Relaxed structures: bilayer Ag2IF(H2O)

The layers stand free in vacuum.

One layer alone (4 Ag, 2 F, 4 H, 2 I and 2 O atoms), relaxed in r2SCAN+rVV10:
14
Lattice="6.1317 0 0 0 7.5771 0 0 0 25.92" pbc="T T F"
H 0.321 7.039 13.09
I 2.836 1.749 13.811
H 0.1 5.7 13.948
O 0.15 6.725 13.983
F 0.187 4.289 14.096
Ag 4.632 3.254 15.249
Ag 4.615 0.317 15.318
Ag 1.986 4.108 15.443
Ag 1.967 7.046 15.515
F 0.279 0.499 16.67
H 0.367 1.911 16.817
O 0.319 2.935 16.779
I 3.763 5.538 16.952
H 0.149 3.252 17.671
